Relaxed structures from a DFT study of Ag on Ni's site at the 1/2⟨110⟩ edge dislocation in Ni (Fm-3m)

They can include metastable forms and reference structures, such as a clean host or a free molecule. Learned potentials proposed many of the starting structures, and made any amorphous part.

The defect in the dipole's cell (AgNi743, net moment 477.4 μB), relaxed in RPBE with the first 506 atoms held:
744
Lattice="39.1815 0 0 0.065 24.6281 2.177 0 0 8.7077" pbc="T T T"
Ni 5.108 1.244 0.644
Ni 7.734 1.296 0.631
Ni 10.379 1.299 0.629
Ni 13.014 1.258 0.639
Ni 28.683 6.847 0.636
Ni 23.668 6.92 0.636
Ni 26.174 6.865 0.636
Ni 31.193 6.863 0.636
Ni 33.701 6.915 0.635
Ni 21.172 7.009 0.636
Ni 36.202 7.001 0.634
Ni 18.698 7.128 0.649
Ni 38.684 7.111 0.64
Ni 36.464 0.9 0.699
Ni 39.068 1.021 0.682
Ni 2.495 1.144 0.663
Ni 15.633 1.165 0.658
Ni 1.95 7.242 0.672
Ni 16.267 7.271 0.694
Ni 4.35 7.377 0.751
Ni 13.881 7.39 0.792
Ni 6.726 7.414 0.866
Ni 9.112 7.386 0.933
Ni 11.504 7.396 0.901
Ni 17.029 3.124 1.344
Ni 3.725 3.226 1.322
Ni 14.4 3.247 1.309
Ni 6.372 3.305 1.284
Ni 9.052 3.316 1.261
Ni 11.738 3.307 1.273
Ni 32.53 2.794 1.404
Ni 35.106 2.874 1.392
Ni 19.637 2.994 1.37
Ni 37.691 2.981 1.375
Ni 1.107 3.103 1.352
Ni 24.971 8.947 1.364
Ni 27.45 8.913 1.356
Ni 29.931 8.911 1.356
Ni 32.411 8.943 1.363
Ni 22.498 9.021 1.375
Ni 34.887 9.013 1.372
Ni 20.04 9.131 1.393
Ni 37.35 9.117 1.386
Ni 0.614 9.246 1.412
Ni 17.6 9.268 1.424
Ni 3.046 9.382 1.454
Ni 15.171 9.404 1.471
Ni 5.475 9.473 1.51
Ni 12.743 9.474 1.529
Ni 37.196 15.342 1.452
Ni 0.458 15.472 1.48
Ni 2.919 15.581 1.495
Ni 15.308 15.595 1.495
Ni 5.393 15.655 1.505
Ni 7.874 15.692 1.512
Ni 10.355 15.694 1.513
Ni 12.835 15.663 1.506
Ni 7.901 9.487 1.557
Ni 10.321 9.48 1.565
Ni 7.706 5.32 1.839
Ni 10.4 5.315 1.826
Ni 4.979 5.29 1.928
Ni 13.115 5.297 1.888
Ni 18.449 5.08 2.047
Ni 2.304 5.186 2.016
Ni 15.824 5.208 1.991
Ni 26.131 4.813 2.101
Ni 28.675 4.793 2.104
Ni 31.219 4.811 2.102
Ni 23.583 4.872 2.093
Ni 33.765 4.868 2.095
Ni 21.026 4.964 2.076
Ni 36.318 4.956 2.081
Ni 38.884 5.065 2.058
Ni 33.618 11.035 2.101
Ni 36.073 11.129 2.122
Ni 38.519 11.255 2.146
Ni 6.521 23.87 2.143
Ni 9.123 23.899 2.14
Ni 11.729 23.88 2.143
Ni 18.88 11.273 2.152
Ni 1.777 11.389 2.175
Ni 16.441 11.41 2.183
Ni 4.22 11.498 2.208
Ni 13.998 11.509 2.219
Ni 6.668 11.551 2.242
Ni 35.863 17.345 2.189
Ni 38.304 17.478 2.225
Ni 1.602 17.592 2.234
Ni 4.101 17.68 2.233
Ni 6.608 17.737 2.232
Ni 11.627 17.743 2.233
Ni 14.134 17.693 2.233
Ni 9.118 17.758 2.233
Ni 35.293 23.446 2.207
Ni 37.903 23.568 2.189
Ni 1.325 23.69 2.171
Ni 16.931 23.709 2.169
Ni 3.924 23.797 2.155
Ni 14.329 23.814 2.152
Ni 9.111 11.559 2.261
Ni 11.552 11.55 2.251
Ni 1.19 1.083 2.85
Ni 16.941 1.103 2.846
Ni 3.801 1.199 2.83
Ni 14.324 1.217 2.825
Ni 6.419 1.277 2.813
Ni 9.055 1.302 2.806
Ni 11.7 1.285 2.81
Ni 29.938 6.85 2.813
Ni 24.92 6.888 2.813
Ni 27.428 6.852 2.813
Ni 32.447 6.885 2.813
Ni 22.418 6.961 2.812
Ni 34.953 6.954 2.812
Ni 19.931 7.065 2.817
Ni 37.446 7.053 2.812
Ni 0.732 7.174 2.829
Ni 17.476 7.196 2.843
Ni 34.812 13.142 2.85
Ni 35.164 0.845 2.885
Ni 37.765 0.959 2.868
Ni 3.156 7.313 2.882
Ni 15.07 7.342 2.914
Ni 37.253 13.266 2.881
Ni 0.512 13.399 2.909
Ni 17.709 13.417 2.911
Ni 2.961 13.516 2.931
Ni 15.26 13.531 2.935
Ni 5.305 19.762 2.947
Ni 7.85 19.805 2.942
Ni 10.393 19.809 2.942
Ni 12.938 19.773 2.947
Ni 5.539 7.412 2.986
Ni 12.693 7.405 3.028
Ni 5.42 13.593 2.951
Ni 7.882 13.627 2.967
Ni 10.342 13.628 2.97
Ni 12.802 13.6 2.956
Ni 36.792 19.465 3.01
Ni 0.195 19.583 2.977
Ni 2.755 19.685 2.958
Ni 15.489 19.701 2.958
Ni 7.917 7.398 3.088
Ni 10.31 7.385 3.107
Ni 7.709 3.316 3.446
Ni 10.396 3.313 3.439
Ni 38.988 3.041 3.541
Ni 18.335 3.058 3.535
Ni 2.413 3.166 3.515
Ni 15.718 3.189 3.505
Ni 5.044 3.275 3.48
Ni 13.074 3.287 3.467
Ni 26.21 8.926 3.536
Ni 28.69 8.908 3.532
Ni 31.171 8.923 3.536
Ni 23.733 8.979 3.546
Ni 33.65 8.973 3.544
Ni 33.817 2.83 3.576
Ni 36.397 2.925 3.561
Ni 21.267 9.072 3.56
Ni 36.121 9.061 3.555
Ni 18.818 9.197 3.583
Ni 38.576 9.179 3.574
Ni 1.832 9.315 3.608
Ni 16.385 9.34 3.623
Ni 35.98 15.273 3.609
Ni 38.416 15.409 3.645
Ni 3.975 21.765 3.647
Ni 6.55 21.832 3.638
Ni 11.697 21.841 3.638
Ni 14.274 21.78 3.647
Ni 9.123 21.859 3.636
Ni 4.26 9.437 3.658
Ni 13.957 9.45 3.677
Ni 6.689 9.487 3.714
Ni 9.111 9.482 3.743
Ni 11.531 9.481 3.729
Ni 1.686 15.53 3.666
Ni 16.54 15.546 3.665
Ni 4.155 15.623 3.677
Ni 14.072 15.634 3.678
Ni 6.633 15.678 3.686
Ni 9.115 15.697 3.69
Ni 11.595 15.683 3.687
Ni 37.983 21.548 3.684
Ni 1.394 21.666 3.663
Ni 9.055 5.318 4.001
Ni 11.751 5.312 4.023
Ni 6.346 5.315 4.052
Ni 14.48 5.262 4.12
Ni 19.742 5.019 4.241
Ni 37.598 5.008 4.248
Ni 0.997 5.125 4.218
Ni 17.145 5.144 4.201
Ni 3.63 5.245 4.156
Ni 24.858 4.838 4.275
Ni 27.404 4.798 4.28
Ni 29.947 4.797 4.28
Ni 32.491 4.835 4.277
Ni 22.306 4.915 4.263
Ni 35.04 4.909 4.266
Ni 32.387 11.005 4.269
Ni 34.847 11.077 4.288
Ni 37.297 11.19 4.31
Ni 0.557 11.322 4.337
Ni 17.661 11.343 4.344
Ni 2.625 23.747 4.339
Ni 5.222 23.839 4.325
Ni 15.63 23.765 4.337
Ni 7.821 23.89 4.318
Ni 10.426 23.895 4.318
Ni 13.029 23.852 4.323
Ni 2.998 11.449 4.368
Ni 5.444 11.532 4.402
Ni 12.774 11.536 4.413
Ni 15.22 11.467 4.377
Ni 7.89 11.559 4.431
Ni 10.331 11.557 4.436
Ni 37.078 17.414 4.389
Ni 0.359 17.538 4.409
Ni 2.849 17.64 4.411
Ni 5.354 17.713 4.409
Ni 12.881 17.723 4.41
Ni 15.385 17.654 4.41
Ni 7.863 17.752 4.409
Ni 10.373 17.755 4.41
Ni 36.598 23.506 4.375
Ni 39.206 23.63 4.357
Ni 39.068 1.021 5.036
Ni 2.495 1.144 5.017
Ni 5.109 1.244 4.998
Ni 15.633 1.165 5.012
Ni 7.734 1.296 4.985
Ni 10.379 1.299 4.983
Ni 13.014 1.258 4.993
Ni 28.683 6.847 4.99
Ni 23.668 6.92 4.989
Ni 26.174 6.865 4.99
Ni 31.193 6.863 4.99
Ni 33.701 6.915 4.989
Ni 21.172 7.009 4.99
Ni 36.202 7.001 4.988
Ni 18.698 7.128 5.003
Ni 38.684 7.111 4.994
Ni 1.95 7.242 5.026
Ni 16.267 7.271 5.048
Ni 36.033 13.2 5.043
Ni 36.464 0.9 5.053
Ni 4.35 7.376 5.105
Ni 13.881 7.39 5.146
Ni 38.473 13.333 5.073
Ni 1.735 13.461 5.097
Ni 16.486 13.479 5.1
Ni 4.189 13.56 5.118
Ni 6.651 13.615 5.137
Ni 9.112 13.63 5.148
Ni 11.572 13.618 5.142
Ni 14.032 13.571 5.123
Ni 1.477 19.636 5.143
Ni 4.031 19.727 5.128
Ni 14.212 19.741 5.128
Ni 6.578 19.788 5.12
Ni 9.122 19.812 5.119
Ni 11.665 19.796 5.121
Ni 6.726 7.414 5.22
Ni 38.089 19.525 5.168
Ni 9.112 7.386 5.287
Ni 11.504 7.395 5.255
Ni 6.372 3.305 5.638
Ni 9.051 3.316 5.615
Ni 11.738 3.307 5.626
Ni 35.106 2.874 5.746
Ni 19.637 2.994 5.724
Ni 37.691 2.981 5.728
Ni 1.107 3.103 5.706
Ni 17.029 3.124 5.698
Ni 3.725 3.226 5.675
Ni 14.4 3.247 5.663
Ni 24.971 8.947 5.717
Ni 27.45 8.913 5.71
Ni 29.931 8.911 5.71
Ni 32.411 8.943 5.716
Ni 22.498 9.021 5.729
Ni 34.887 9.013 5.726
Ni 20.04 9.131 5.746
Ni 37.35 9.117 5.739
Ni 32.53 2.794 5.758
Ni 0.614 9.246 5.765
Ni 17.6 9.268 5.778
Ni 3.046 9.382 5.808
Ni 15.171 9.404 5.825
Ni 37.196 15.342 5.806
Ni 0.458 15.472 5.834
Ni 2.919 15.581 5.849
Ni 15.308 15.595 5.849
Ni 0.1 21.609 5.85
Ni 2.686 21.719 5.832
Ni 15.564 21.736 5.831
Ni 5.263 21.803 5.819
Ni 12.985 21.815 5.818
Ni 7.837 21.851 5.813
Ni 10.41 21.855 5.814
Ni 5.475 9.473 5.864
Ni 7.901 9.487 5.911
Ni 10.321 9.48 5.919
Ni 12.743 9.474 5.883
Ni 5.393 15.655 5.858
Ni 7.874 15.692 5.866
Ni 10.355 15.694 5.867
Ni 12.835 15.663 5.86
Ni 36.681 21.485 5.874
Ni 7.706 5.32 6.193
Ni 10.4 5.315 6.18
Ni 13.115 5.297 6.241
Ni 15.824 5.208 6.345
Ni 4.98 5.29 6.282
Ni 23.583 4.872 6.447
Ni 33.765 4.868 6.449
Ni 21.026 4.964 6.43
Ni 36.318 4.956 6.435
Ni 18.449 5.08 6.401
Ni 38.884 5.065 6.412
Ni 2.304 5.186 6.37
Ni 26.131 4.813 6.455
Ni 28.675 4.793 6.458
Ni 31.219 4.811 6.456
Ni 33.618 11.035 6.455
Ni 36.073 11.129 6.476
Ni 18.88 11.273 6.506
Ni 38.519 11.255 6.5
Ni 1.777 11.389 6.529
Ni 16.441 11.41 6.537
Ni 35.863 17.345 6.543
Ni 37.903 23.568 6.542
Ni 1.325 23.69 6.525
Ni 16.931 23.709 6.523
Ni 3.924 23.797 6.508
Ni 14.329 23.814 6.506
Ni 6.521 23.87 6.497
Ni 9.123 23.899 6.494
Ni 11.729 23.88 6.496
Ni 4.22 11.498 6.562
Ni 13.998 11.509 6.572
Ni 6.668 11.551 6.596
Ni 9.111 11.559 6.614
Ni 11.552 11.55 6.605
Ni 38.304 17.478 6.579
Ni 1.602 17.592 6.588
Ni 4.101 17.68 6.587
Ni 6.608 17.737 6.586
Ni 11.627 17.743 6.587
Ni 14.134 17.693 6.587
Ni 9.118 17.758 6.587
Ni 35.293 23.446 6.561
Ni 35.164 0.845 7.239
Ni 37.765 0.959 7.222
Ni 1.19 1.083 7.204
Ni 16.941 1.103 7.2
Ni 3.801 1.199 7.184
Ni 14.324 1.217 7.179
Ni 6.419 1.277 7.167
Ni 9.056 1.302 7.16
Ni 11.699 1.285 7.164
Ni 29.938 6.85 7.167
Ni 24.92 6.888 7.167
Ni 27.428 6.852 7.167
Ni 32.447 6.885 7.167
Ni 22.418 6.961 7.166
Ni 34.953 6.954 7.166
Ni 19.931 7.065 7.171
Ni 37.446 7.053 7.167
Ni 0.732 7.174 7.183
Ni 17.476 7.196 7.197
Ni 3.156 7.313 7.236
Ni 34.812 13.142 7.204
Ni 37.253 13.266 7.235
Ni 15.07 7.342 7.268
Ni 5.539 7.412 7.34
Ni 0.512 13.399 7.263
Ni 17.709 13.417 7.265
Ni 2.961 13.516 7.285
Ni 15.26 13.531 7.289
Ni 5.42 13.593 7.305
Ni 7.882 13.627 7.321
Ni 10.342 13.628 7.324
Ni 12.802 13.6 7.31
Ni 0.195 19.583 7.331
Ni 2.755 19.685 7.312
Ni 15.489 19.701 7.312
Ni 5.305 19.762 7.3
Ni 7.85 19.805 7.296
Ni 10.393 19.809 7.296
Ni 12.938 19.773 7.301
Ni 7.917 7.398 7.442
Ni 12.694 7.405 7.382
Ni 36.792 19.465 7.364
Ni 10.31 7.385 7.461
Ni 5.044 3.275 7.834
Ni 7.709 3.316 7.8
Ni 10.396 3.314 7.793
Ni 13.074 3.287 7.821
Ni 33.817 2.83 7.93
Ni 36.397 2.925 7.915
Ni 38.988 3.041 7.895
Ni 18.335 3.058 7.889
Ni 2.413 3.167 7.869
Ni 15.718 3.19 7.859
Ni 26.21 8.926 7.89
Ni 28.69 8.908 7.886
Ni 31.171 8.923 7.89
Ni 23.733 8.979 7.9
Ni 33.65 8.973 7.898
Ni 21.267 9.072 7.914
Ni 36.121 9.061 7.909
Ni 18.818 9.197 7.937
Ni 38.576 9.179 7.928
Ni 1.832 9.315 7.962
Ni 16.385 9.34 7.977
Ni 4.26 9.437 8.012
Ni 13.957 9.45 8.031
Ni 35.98 15.273 7.963
Ni 38.416 15.409 7.999
Ni 1.686 15.53 8.02
Ni 16.54 15.546 8.019
Ni 4.155 15.623 8.031
Ni 14.072 15.634 8.032
Ni 6.633 15.678 8.04
Ni 9.115 15.697 8.045
Ni 11.595 15.683 8.042
Ni 37.984 21.548 8.038
Ni 1.394 21.666 8.017
Ni 3.975 21.765 8.001
Ni 6.55 21.832 7.992
Ni 11.697 21.841 7.992
Ni 14.274 21.78 8.001
Ni 9.123 21.859 7.99
Ni 6.689 9.487 8.068
Ni 9.111 9.482 8.098
Ni 11.531 9.481 8.083
Ni 6.346 5.315 8.406
Ni 9.054 5.318 8.355
Ni 11.751 5.312 8.377
Ni 3.63 5.245 8.51
Ni 14.48 5.262 8.474
Ni 24.858 4.838 8.629
Ni 27.404 4.798 8.634
Ni 29.947 4.797 8.635
Ni 32.491 4.835 8.631
Ni 22.306 4.915 8.617
Ni 35.04 4.909 8.62
Ni 19.742 5.019 8.595
Ni 37.598 5.008 8.602
Ni 0.997 5.125 8.572
Ni 17.145 5.144 8.556
Ni 32.387 11.005 8.623
Ni 34.847 11.077 8.642
Ni 37.297 11.19 8.664
Ni 0.557 11.322 8.691
Ni 17.661 11.343 8.698
Ni 2.998 11.449 8.722
Ni 15.22 11.467 8.731
Ni 37.078 17.414 8.743
Ni 36.598 23.506 8.729
Ni 39.206 23.63 8.711
Ni 2.625 23.747 8.694
Ni 5.222 23.839 8.679
Ni 15.63 23.765 8.691
Ni 7.821 23.89 8.672
Ni 10.426 23.895 8.672
Ni 13.029 23.852 8.677
Ni 5.444 11.532 8.757
Ni 12.774 11.536 8.767
Ni 7.89 11.559 8.785
Ni 10.331 11.557 8.79
Ni 0.359 17.538 8.763
Ni 2.85 17.64 8.765
Ni 5.354 17.713 8.763
Ni 12.881 17.723 8.764
Ni 15.385 17.654 8.764
Ni 7.863 17.752 8.763
Ni 10.373 17.755 8.764
Ni 36.033 13.2 9.397
Ni 38.473 13.333 9.427
Ni 1.735 13.461 9.452
Ni 16.486 13.479 9.454
Ni 4.189 13.56 9.472
Ni 6.651 13.615 9.491
Ni 9.112 13.63 9.502
Ni 11.572 13.618 9.496
Ni 14.032 13.571 9.477
Ni 38.089 19.525 9.522
Ni 1.477 19.636 9.497
Ni 4.031 19.727 9.482
Ni 14.212 19.741 9.482
Ni 6.578 19.788 9.475
Ni 9.121 19.812 9.473
Ni 11.665 19.796 9.475
Ni 36.681 21.485 10.228
Ni 0.1 21.609 10.204
Ni 2.686 21.719 10.186
Ni 15.564 21.736 10.185
Ni 5.263 21.803 10.173
Ni 12.985 21.815 10.173
Ni 7.837 21.851 10.168
Ni 10.41 21.855 10.168
Ni 26.06 0.732 0.715
Ni 28.666 0.709 0.72
Ni 31.268 0.73 0.721
Ni 23.457 0.811 0.706
Ni 33.867 0.798 0.715
Ni 20.854 0.917 0.694
Ni 18.245 1.041 0.678
Ni 24.808 2.799 1.399
Ni 27.382 2.753 1.405
Ni 29.956 2.753 1.407
Ni 22.226 2.885 1.387
Ni 25.067 15.104 1.358
Ni 32.34 15.125 1.354
Ni 22.643 15.22 1.416
Ni 34.767 15.208 1.409
Ni 20.214 15.36 1.455
Ni 17.77 15.489 1.48
Ni 28.712 17.214 1.944
Ni 26.348 17.087 1.97
Ni 31.096 17.189 1.998
Ni 23.772 11.037 2.106
Ni 26.234 10.981 2.087
Ni 28.697 10.967 2.076
Ni 31.157 10.984 2.084
Ni 21.32 11.14 2.126
Ni 23.967 17.227 2.122
Ni 33.469 17.217 2.107
Ni 21.559 17.364 2.195
Ni 19.111 17.494 2.225
Ni 16.632 17.607 2.232
Ni 27.404 23.309 2.223
Ni 30.053 23.308 2.228
Ni 24.765 23.366 2.21
Ni 32.682 23.354 2.225
Ni 22.143 23.466 2.198
Ni 19.531 23.589 2.186
Ni 27.482 13.028 2.794
Ni 29.923 13.039 2.791
Ni 25.033 13.056 2.822
Ni 32.367 13.065 2.816
Ni 27.361 0.713 2.894
Ni 29.972 0.718 2.902
Ni 24.759 0.765 2.888
Ni 32.57 0.761 2.897
Ni 22.152 0.864 2.88
Ni 19.549 0.979 2.865
Ni 22.586 13.147 2.854
Ni 20.149 13.282 2.885
Ni 23.18 19.365 3.044
Ni 20.6 19.484 3.001
Ni 18.038 19.6 2.974
Ni 34.157 19.349 3.075
Ag 25.984 19.29 3.173
Ni 28.796 19.288 3.217
Ni 31.456 19.289 3.174
Ni 26.287 15.087 3.512
Ni 28.707 15.109 3.483
Ni 31.127 15.112 3.506
Ni 28.668 2.746 3.583
Ni 23.518 2.837 3.571
Ni 26.095 2.77 3.579
Ni 31.243 2.77 3.584
Ni 20.932 2.939 3.557
Ni 23.851 15.145 3.564
Ni 33.553 15.156 3.559
Ni 21.429 15.289 3.613
Ni 18.993 15.426 3.647
Ni 32.75 21.326 3.745
Ni 24.62 21.393 3.749
Ni 35.377 21.424 3.711
Ni 22.033 21.45 3.704
Ni 19.436 21.571 3.682
Ni 16.851 21.685 3.662
Ni 27.458 21.345 3.789
Ni 30.095 21.298 3.771
Ni 27.521 17.184 4.146
Ni 29.907 17.2 4.136
Ni 32.282 17.187 4.228
Ni 25.003 11.003 4.274
Ni 27.466 10.972 4.257
Ni 29.926 10.974 4.255
Ni 22.545 11.084 4.293
Ni 20.099 11.206 4.316
Ni 25.122 17.103 4.274
Ni 22.76 17.294 4.339
Ni 34.661 17.275 4.331
Ni 20.338 17.431 4.391
Ni 17.874 17.553 4.407
Ni 26.082 23.323 4.392
Ni 28.751 23.323 4.413
Ni 31.377 23.33 4.408
Ni 23.435 23.428 4.39
Ni 33.989 23.397 4.393
Ni 20.831 23.53 4.371
Ni 18.228 23.651 4.355
Ni 20.853 0.917 5.049
Ni 18.245 1.041 5.033
Ni 26.258 13.039 4.985
Ni 28.701 13.037 4.966
Ni 31.144 13.048 4.978
Ni 23.809 13.094 5.017
Ni 33.59 13.096 5.01
Ni 21.368 13.214 5.047
Ni 26.06 0.728 5.066
Ni 28.662 0.702 5.073
Ni 31.271 0.733 5.078
Ni 23.46 0.803 5.059
Ni 33.868 0.798 5.069
Ni 18.93 13.351 5.076
Ni 16.76 19.653 5.142
Ni 21.909 19.423 5.202
Ni 35.485 19.404 5.213
Ni 19.319 19.543 5.163
Ni 32.809 19.307 5.303
Ni 24.543 19.291 5.352
Ni 27.453 19.278 5.446
Ni 30.104 19.282 5.384
Ni 22.228 2.883 5.74
Ni 25.07 15.103 5.727
Ni 27.495 15.109 5.671
Ni 29.916 15.109 5.666
Ni 32.339 15.124 5.707
Ni 24.808 2.797 5.752
Ni 27.381 2.751 5.758
Ni 29.954 2.75 5.76
Ni 22.642 15.217 5.768
Ni 34.766 15.208 5.762
Ni 20.213 15.359 5.809
Ni 17.77 15.489 5.834
Ni 18.144 21.629 5.849
Ni 26.026 21.27 5.902
Ni 31.424 21.3 5.939
Ni 23.346 21.384 5.897
Ni 34.066 21.367 5.904
Ni 20.736 21.508 5.87
Ni 28.76 21.297 5.956
Ni 28.716 17.201 6.302
Ni 26.234 10.984 6.442
Ni 28.696 10.97 6.43
Ni 31.157 10.984 6.437
Ni 26.326 17.196 6.353
Ni 31.097 17.187 6.352
Ni 23.773 11.038 6.46
Ni 21.321 11.142 6.48
Ni 23.946 17.204 6.483
Ni 33.469 17.217 6.461
Ni 21.553 17.362 6.549
Ni 19.53 23.59 6.541
Ni 19.11 17.494 6.579
Ni 16.631 17.607 6.586
Ni 27.401 23.298 6.568
Ni 30.062 23.314 6.591
Ni 24.769 23.351 6.556
Ni 32.684 23.356 6.579
Ni 22.139 23.467 6.558
Ni 27.481 13.038 7.148
Ni 29.923 13.038 7.145
Ni 27.361 0.711 7.248
Ni 24.759 0.764 7.241
Ni 22.158 0.857 7.23
Ni 19.551 0.977 7.218
Ni 25.033 13.062 7.179
Ni 32.367 13.065 7.17
Ni 22.588 13.151 7.209
Ni 20.15 13.283 7.239
Ni 29.965 0.71 7.251
Ni 32.568 0.759 7.251
Ni 18.039 19.6 7.328
Ni 34.157 19.348 7.429
Ni 23.211 19.357 7.412
Ni 20.606 19.483 7.354
Ni 26.001 19.288 7.538
Ni 31.453 19.287 7.529
Ni 28.772 19.281 7.569
Ni 28.71 15.107 7.837
Ni 28.668 2.745 7.936
Ni 23.518 2.837 7.924
Ni 26.095 2.77 7.933
Ni 31.241 2.767 7.936
Ni 20.934 2.937 7.909
Ni 26.286 15.109 7.867
Ni 31.128 15.111 7.859
Ni 23.855 15.156 7.925
Ni 33.553 15.156 7.913
Ni 21.43 15.29 7.968
Ni 18.994 15.426 8.001
Ni 19.439 21.57 8.036
Ni 16.852 21.685 8.016
Ni 24.683 21.324 8.064
Ni 27.385 21.279 8.098
Ni 30.088 21.292 8.129
Ni 32.748 21.324 8.099
Ni 22.042 21.445 8.06
Ni 35.376 21.424 8.065
Ni 27.521 17.193 8.48
Ni 29.908 17.199 8.492
Ni 25.003 11.003 8.627
Ni 27.466 10.972 8.61
Ni 29.928 10.971 8.608
Ni 22.545 11.084 8.646
Ni 25.143 17.185 8.589
Ni 32.283 17.187 8.582
Ni 20.099 11.206 8.669
Ni 22.762 17.29 8.7
Ni 34.661 17.275 8.685
Ni 20.339 17.431 8.745
Ni 26.083 23.328 8.735
Ni 23.458 23.405 8.733
Ni 33.989 23.396 8.748
Ni 20.836 23.526 8.725
Ni 18.229 23.651 8.709
Ni 17.874 17.553 8.761
Ni 28.725 23.298 8.755
Ni 31.373 23.326 8.762
Ni 26.258 13.037 9.335
Ni 28.705 13.03 9.318
Ni 31.145 13.047 9.332
Ni 23.808 13.094 9.37
Ni 33.59 13.096 9.364
Ni 21.368 13.215 9.401
Ni 18.93 13.352 9.43
Ni 19.318 19.543 9.516
Ni 16.76 19.653 9.495
Ni 24.52 19.312 9.576
Ni 21.902 19.424 9.551
Ni 35.485 19.404 9.567
Ni 27.438 19.281 9.68
Ni 30.098 19.284 9.734
Ni 32.809 19.307 9.656
Ni 27.508 15.079 10.016
Ni 29.919 15.111 10.02
Ni 26.025 21.334 10.221
Ni 23.363 21.386 10.245
Ni 20.737 21.508 10.223
Ni 18.143 21.629 10.202
Ni 28.73 21.287 10.302
Ni 31.422 21.299 10.292
Ni 34.065 21.367 10.258
